Relaxed structures: Fm-3m BaF2(110) on R-3m TlBiS2(10-14)

4 cells of BaF2(110) on 3 of TlBiS2(10-14), with [1-10] along [20-2-1]; the film is strained by +0.4% and −0.1% in the plane and −0.1% along its normal. The learned potential PET-MAD placed the film on the substrate, for up to three pairs of terminations. DFT then relaxed up to 6 Å on each side of the interface, with the rest of the substrate held and the rest of the film rigid, and the same atoms of each slab alone.

The interface (36 Ba, 24 Bi, 72 F, 48 S and 24 Tl atoms), relaxed in r2SCAN+rVV10:
204
Lattice="0 8.7439 0 -12.3015 0 0 0 0 56" pbc="T T F"
Tl -10.248 3.996 7.352
Tl -6.148 3.996 7.352
Tl -2.047 3.996 7.352
S -8.204 6.498 7.564
S -4.103 6.498 7.564
S -0.003 6.498 7.564
S -8.205 1.662 7.736
S -4.104 1.662 7.736
S -0.004 1.662 7.736
Bi -10.255 8.302 7.674
Bi -6.155 8.302 7.674
Bi -2.054 8.302 7.674
S -10.247 8.417 10.268
S -6.146 8.417 10.268
S -2.046 8.417 10.268
Bi -12.297 1.71 10.41
Bi -8.196 1.71 10.41
Bi -4.096 1.71 10.41
Tl -12.294 6.008 10.536
Tl -8.194 6.008 10.536
Tl -4.093 6.008 10.536
S -10.245 3.604 10.589
S -6.144 3.604 10.589
S -2.044 3.604 10.589
S -8.201 1.541 13.379
S -4.101 1.541 13.379
S 0 1.541 13.379
Bi -10.251 3.501 13.524
Bi -6.151 3.501 13.524
Bi -2.05 3.501 13.524
Tl -10.251 7.873 13.524
Tl -6.151 7.873 13.524
Tl -2.05 7.873 13.524
S -8.201 5.462 13.669
S -4.101 5.462 13.669
S 0 5.462 13.669
S -10.251 3.464 16.364
S -6.151 3.464 16.364
S -2.05 3.464 16.364
Tl -8.201 1.052 16.51
Tl -4.101 1.052 16.51
Tl 0 1.052 16.51
Bi -8.201 5.424 16.51
Bi -4.101 5.424 16.51
Bi 0 5.424 16.51
S -10.251 7.385 16.655
S -6.151 7.385 16.655
S -2.05 7.385 16.655
S -8.201 5.387 19.35
S -4.101 5.387 19.35
S 0 5.387 19.35
Tl -10.251 2.975 19.495
Tl -6.151 2.975 19.495
Tl -2.05 2.975 19.495
Bi -10.251 7.347 19.495
Bi -6.151 7.347 19.495
Bi -2.05 7.347 19.495
S -8.201 0.564 19.64
S -4.101 0.564 19.64
S 0 0.564 19.64
S -10.251 7.31 22.335
S -6.151 7.31 22.335
S -2.05 7.31 22.335
Bi -8.201 0.526 22.48
Bi -4.101 0.526 22.48
Bi 0 0.526 22.48
Tl -8.201 4.898 22.48
Tl -4.101 4.898 22.48
Tl 0 4.898 22.48
S -10.251 2.487 22.626
S -6.151 2.487 22.626
S -2.05 2.487 22.626
S -8.19 0.386 25.345
S -0.009 0.382 25.342
S -4.099 0.408 25.366
Tl -10.252 6.727 25.436
Tl -6.103 6.717 25.447
Tl -2.099 6.719 25.447
Bi -10.253 2.301 25.509
Bi -6.123 2.304 25.565
Bi -2.074 2.301 25.564
S -12.281 4.306 25.669
S -8.227 4.302 25.667
S -4.097 4.275 25.87
S -10.251 2.312 28.287
S -6.155 2.297 28.282
S -2.043 2.299 28.281
Bi -12.249 4.377 28.313
Bi -8.264 4.377 28.316
S -6.139 6.224 28.379
S -2.061 6.219 28.38
Tl -12.219 8.683 28.392
Tl -8.287 8.683 28.397
Bi -4.11 4.354 28.544
S -10.251 6.248 28.498
Tl -4.096 8.659 28.974
F -11.933 4.312 31.138
F -8.55 4.311 31.131
F -5.629 4.31 31.308
F -2.547 4.311 31.318
F -11.933 8.706 31.322
F -8.551 8.705 31.322
F -5.619 8.695 31.291
F -2.565 8.696 31.29
Ba -7.096 2.128 31.366
Ba -1.087 2.129 31.366
Ba -7.109 6.518 31.393
Ba -1.074 6.518 31.392
Ba -10.245 4.319 33.3
Ba -10.243 8.697 33.342
F -11.781 2.159 33.42
F -8.706 2.162 33.418
Ba -4.091 4.318 33.427
F -11.766 6.485 33.439
F -8.72 6.483 33.438
F -5.621 2.127 33.48
F -2.564 2.125 33.481
F -5.616 6.511 33.491
F -2.568 6.513 33.491
Ba -4.092 8.692 33.45
Ba -7.19 2.138 35.63
Ba -0.996 2.138 35.63
F -11.756 4.318 35.576
F -8.732 4.318 35.576
F -5.65 4.319 35.627
F -2.535 4.319 35.627
Ba -7.191 6.502 35.634
Ba -0.996 6.502 35.634
F -11.767 8.695 35.591
F -8.72 8.695 35.591
F -5.651 8.693 35.629
F -2.535 8.692 35.63
F -11.782 2.134 37.795
F -8.707 2.134 37.795
F -5.631 2.134 37.795
F -2.556 2.134 37.795
Ba -10.244 4.32 37.795
Ba -4.093 4.32 37.795
F -11.782 6.506 37.795
F -8.707 6.506 37.795
F -5.631 6.506 37.795
F -2.556 6.506 37.795
Ba -10.244 8.692 37.795
Ba -4.093 8.692 37.795
Ba -7.169 2.134 39.97
Ba -1.018 2.134 39.97
F -11.782 4.32 39.97
F -8.707 4.32 39.97
F -5.631 4.32 39.97
F -2.556 4.32 39.97
Ba -7.169 6.506 39.97
Ba -1.018 6.506 39.97
F -11.782 8.692 39.97
F -8.707 8.692 39.97
F -5.631 8.692 39.97
F -2.556 8.692 39.97
F -11.782 2.134 42.145
F -8.707 2.134 42.145
F -5.631 2.134 42.145
F -2.556 2.134 42.145
Ba -10.244 4.32 42.145
Ba -4.093 4.32 42.145
F -11.782 6.506 42.145
F -8.707 6.506 42.145
F -5.631 6.506 42.145
F -2.556 6.506 42.145
Ba -10.244 8.692 42.145
Ba -4.093 8.692 42.145
Ba -7.168 2.134 44.308
Ba -1.018 2.134 44.308
F -11.776 4.319 44.343
F -8.708 4.318 44.341
F -5.625 4.319 44.343
F -2.557 4.318 44.341
Ba -7.168 6.505 44.308
Ba -1.018 6.505 44.308
F -11.776 8.691 44.343
F -8.708 8.69 44.341
F -5.625 8.691 44.343
F -2.557 8.69 44.341
F -11.789 2.13 46.5
F -8.698 2.131 46.502
F -5.638 2.13 46.5
F -2.547 2.131 46.502
F -11.789 6.502 46.5
F -8.698 6.503 46.502
F -5.638 6.502 46.5
F -2.547 6.503 46.502
Ba -10.243 4.316 46.58
Ba -4.093 4.316 46.58
Ba -10.243 8.688 46.58
Ba -4.093 8.688 46.58
Ba -7.168 2.127 48.551
Ba -1.017 2.127 48.551
F -11.901 4.314 48.632
F -8.587 4.312 48.634
F -5.75 4.314 48.632
F -2.436 4.312 48.634
Ba -7.168 6.499 48.551
Ba -1.017 6.499 48.551
F -11.901 8.686 48.632
F -8.587 8.684 48.634
F -5.75 8.686 48.632
F -2.436 8.684 48.634

The strained slab of Fm-3m BaF2(110) alone (36 Ba and 72 F atoms), relaxed in r2SCAN+rVV10:
108
Lattice="0 8.7439 0 -12.3015 0 0 0 0 30.72" pbc="T T F"
F -11.888 4.315 6.71
F -8.601 4.315 6.71
F -5.737 4.315 6.71
F -2.45 4.315 6.71
F -11.887 8.687 6.71
F -8.601 8.687 6.71
F -5.737 8.687 6.709
F -2.45 8.687 6.709
Ba -7.169 2.129 6.778
Ba -1.018 2.129 6.778
Ba -7.169 6.501 6.778
Ba -1.018 6.501 6.778
F -11.79 2.13 8.834
F -8.698 2.13 8.834
F -5.639 2.13 8.834
F -2.547 2.13 8.834
Ba -10.244 4.316 8.763
Ba -4.093 4.316 8.763
F -11.79 6.502 8.834
F -8.698 6.502 8.834
F -5.64 6.502 8.834
F -2.547 6.502 8.834
Ba -10.244 8.688 8.763
Ba -4.094 8.688 8.761
Ba -7.169 2.132 11.026
Ba -1.018 2.131 11.026
F -11.78 4.317 10.997
F -8.709 4.317 10.998
F -5.629 4.318 10.997
F -2.558 4.317 10.997
Ba -7.169 6.504 11.026
Ba -1.019 6.504 11.026
F -11.78 8.689 10.997
F -8.709 8.69 10.997
F -5.629 8.69 10.997
F -2.558 8.689 10.998
F -11.783 2.133 13.187
F -8.707 2.133 13.187
F -5.632 2.133 13.187
F -2.557 2.133 13.187
Ba -10.245 4.319 13.187
Ba -4.094 4.319 13.187
F -11.783 6.505 13.187
F -8.707 6.505 13.187
F -5.632 6.505 13.187
F -2.557 6.505 13.187
Ba -10.245 8.691 13.187
Ba -4.094 8.691 13.187
Ba -7.17 2.133 15.362
Ba -1.019 2.133 15.362
F -11.783 4.319 15.362
F -8.707 4.319 15.362
F -5.632 4.319 15.362
F -2.557 4.319 15.362
Ba -7.17 6.505 15.362
Ba -1.019 6.505 15.362
F -11.783 8.691 15.362
F -8.707 8.691 15.362
F -5.632 8.691 15.362
F -2.557 8.691 15.362
F -11.783 2.133 17.537
F -8.707 2.133 17.537
F -5.632 2.133 17.537
F -2.557 2.133 17.537
Ba -10.245 4.319 17.537
Ba -4.094 4.319 17.537
F -11.783 6.505 17.537
F -8.707 6.505 17.537
F -5.632 6.505 17.537
F -2.557 6.505 17.537
Ba -10.245 8.691 17.537
Ba -4.094 8.691 17.537
Ba -7.169 2.132 19.7
Ba -1.019 2.132 19.7
F -11.777 4.318 19.734
F -8.709 4.317 19.733
F -5.626 4.318 19.734
F -2.558 4.317 19.733
Ba -7.169 6.505 19.7
Ba -1.019 6.505 19.7
F -11.777 8.69 19.734
F -8.709 8.688 19.733
F -5.626 8.69 19.734
F -2.558 8.688 19.733
F -11.79 2.129 21.892
F -8.699 2.13 21.894
F -5.639 2.129 21.892
F -2.548 2.13 21.894
F -11.79 6.501 21.892
F -8.699 6.502 21.894
F -5.639 6.501 21.892
F -2.548 6.502 21.894
Ba -10.244 4.315 21.972
Ba -4.094 4.315 21.972
Ba -10.244 8.687 21.972
Ba -4.094 8.687 21.972
Ba -7.169 2.126 23.942
Ba -1.018 2.126 23.942
Ba -7.169 6.498 23.942
Ba -1.018 6.498 23.942
F -11.902 4.313 24.023
F -8.588 4.311 24.025
F -5.751 4.313 24.023
F -2.437 4.311 24.025
F -11.902 8.685 24.023
F -8.588 8.683 24.025
F -5.751 8.685 24.023
F -2.437 8.683 24.025
